Relaxed surfaces of La2InO (Cmcm)

Miller indices refer to the conventional cell with roughly a = 3.7 Å, b = 20.5 Å, c = 5.2 Å. A slab's termination, or an adsorbate's site, needn't be the most stable one. Unless it was free, the lattice is the bulk crystal's, which may come from another functional.

A (150) slab (8 In, 16 La and 8 O atoms, net moment 0.3 μB), relaxed in r2SCAN:
32
Lattice="5.0085 0 0 0 13.9012 0 0 0 25.1374" pbc="T T F"
In 1.252 5.7 7.963
La 3.756 3.597 8.221
La 1.252 0.797 8.336
O 3.756 1.106 8.408
O 1.252 12.248 8.517
La 1.252 9.752 8.622
La 3.756 12.431 8.87
In 3.756 7.097 8.976
In 1.252 3.453 10.425
O 1.252 9.503 11.062
La 3.756 1.157 11.184
La 1.252 12.191 11.178
La 1.252 6.926 11.268
La 3.756 9.706 11.311
O 3.756 12.355 11.341
In 3.756 4.652 11.559
In 1.252 0.658 13.578
O 1.252 6.855 13.797
La 1.252 9.505 13.827
La 3.756 12.285 13.87
La 1.252 4.152 13.954
La 3.756 7.02 13.959
O 3.756 9.707 14.075
In 3.756 1.856 14.712
In 1.252 12.114 16.162
La 1.252 6.779 16.268
La 3.756 9.458 16.515
O 3.756 6.962 16.62
O 1.252 4.203 16.729
La 3.756 4.513 16.801
La 1.252 1.712 16.916
In 3.756 13.511 17.175

A (101) slab (14 In, 28 La and 14 O atoms, net moment 3.6 μB), relaxed in r2SCAN:
56
Lattice="6.3124 0 0 0 20.0985 0 0 0 24.7852" pbc="T T F"
La 2.014 12.116 7.917
La 5.231 14.354 7.856
La 2.075 15.794 7.856
La 5.17 18.032 7.917
In 5.076 10.947 8.095
In 1.92 19.201 8.095
O 1.904 3.956 8.492
O 5.06 6.094 8.492
La 4.073 4.162 9.23
La 0.917 5.887 9.23
La 0.945 2.062 9.288
La 4.101 7.987 9.288
O 0.96 13.969 9.304
O 4.117 16.178 9.304
In 4.039 0.766 9.495
In 0.883 9.284 9.495
O 6.125 4.089 10.658
O 2.969 5.961 10.658
La 2.996 14.314 10.834
La 6.152 15.834 10.834
In 3.006 10.893 10.86
La 6.148 12.309 10.913
La 2.992 17.839 10.913
In 6.163 19.255 10.86
In 1.811 0.921 12.393
La 4.967 2.218 12.393
La 1.811 4.348 12.393
La 4.967 5.701 12.393
La 1.811 7.832 12.393
In 4.967 9.128 12.393
O 4.967 14.024 12.393
O 1.811 16.124 12.393
In 0.616 10.893 13.925
La 3.787 12.309 13.872
La 0.631 17.839 13.872
In 3.772 19.255 13.925
La 0.627 14.314 13.952
La 3.783 15.834 13.952
O 3.81 4.089 14.127
O 0.653 5.961 14.127
In 5.896 0.766 15.291
In 2.74 9.284 15.291
La 2.677 2.062 15.497
La 5.834 7.987 15.497
O 2.662 13.969 15.481
O 5.818 16.178 15.481
La 5.862 4.162 15.555
La 2.705 5.887 15.555
O 1.718 3.956 16.293
O 4.874 6.094 16.293
In 4.859 10.947 16.69
In 1.702 19.201 16.69
La 1.609 12.116 16.868
La 4.704 14.354 16.929
La 1.548 15.794 16.929
La 4.765 18.032 16.868

A (111) slab (8 In, 16 La and 8 O atoms, net moment 1.8 μB), relaxed in r2SCAN with the first 13 atoms held:
32
Lattice="6.3124 0 0 1.1692 10.1642 0 0 0 26.986" pbc="T T F"
La 4.15 4.121 11.35
La 0.993 5.586 11.572
La 4.15 7.64 11.884
In 7.306 8.988 12.088
O 6.137 3.503 12.798
O 2.98 5.747 13.138
In 1.811 0.262 13.848
La 4.967 1.61 14.052
La 1.811 3.664 14.364
La 4.967 5.129 14.586
La 1.811 7.183 14.898
In 4.967 8.531 15.102
O 3.798 3.046 15.812
In 6.234 1.141 8.116
La 3.177 2.339 8.114
La 6.392 4.559 8.401
La 3.232 5.994 8.586
La 6.393 8.171 8.919
In 3.176 9.415 9.201
O 2.133 3.99 9.765
O 5.232 6.146 10.086
In 4.162 0.698 10.826
La 1.018 2.095 11.097
O 6.89 5.227 16.308
In 7.038 9.996 16.703
La 2.649 1.036 17.057
La 5.785 3.144 17.425
La 2.613 4.889 17.75
La 5.78 6.983 17.949
O 1.641 2.829 18.035
In 2.693 8.225 17.997
O 4.795 4.993 18.408

A (110) slab (6 In, 12 La and 6 O atoms, net moment 4.9 μB), relaxed in r2SCAN:
24
Lattice="5.0085 0 0 0 10.2312 0 0 0 26.1326" pbc="T T F"
La 1.252 2.507 7.696
La 1.252 6.637 8.105
O 1.252 4.462 8.65
O 3.756 6.609 8.703
In 1.252 9.825 9.429
In 3.756 1.285 9.558
La 3.756 4.608 9.938
La 3.756 8.128 10.62
La 1.252 2.065 11.772
O 3.756 5.936 12.187
La 1.252 5.766 12.458
In 1.252 9.114 12.713
In 3.756 0.396 13.42
La 3.756 3.744 13.675
O 1.252 3.574 13.946
La 3.756 7.445 14.361
La 1.252 1.382 15.513
La 1.252 4.902 16.194
In 1.252 8.225 16.574
In 3.756 9.916 16.704
O 1.252 2.901 17.43
O 3.756 5.048 17.482
La 3.756 2.873 18.028
La 3.756 7.003 18.437

A (130) slab (8 In, 16 La and 8 O atoms, net moment 0.5 μB), relaxed in r2SCAN with the first 12 atoms held:
32
Lattice="5.0085 0 0 0 11.5845 0 0 0 28.3384" pbc="T T F"
O 1.252 6.242 11.886
La 3.756 6.583 12.082
La 1.252 3.825 12.715
In 1.252 0.224 12.864
In 3.756 1.687 13.703
La 3.756 9.671 13.853
La 1.252 6.913 14.486
O 3.756 7.254 14.681
O 1.252 4.33 15.219
La 3.756 4.671 15.415
La 1.252 1.914 16.048
In 1.252 9.897 16.197
La 1.252 10.604 7.881
O 3.756 10.539 8.096
O 1.252 8.3 8.65
La 3.756 8.367 8.939
La 1.252 5.85 9.448
In 1.252 2.045 9.717
In 3.756 3.611 10.346
La 3.756 0.045 10.441
La 1.252 8.858 11.257
O 3.756 9.091 11.335
La 3.756 7.731 17.099
In 3.756 11.282 17.131
La 1.252 4.986 17.832
O 3.756 5.311 18.25
O 1.252 2.338 18.48
La 3.756 2.721 18.772
La 1.252 0.02 19.346
In 1.252 8.114 19.344
In 3.756 9.665 20.112
La 3.756 6.157 20.412
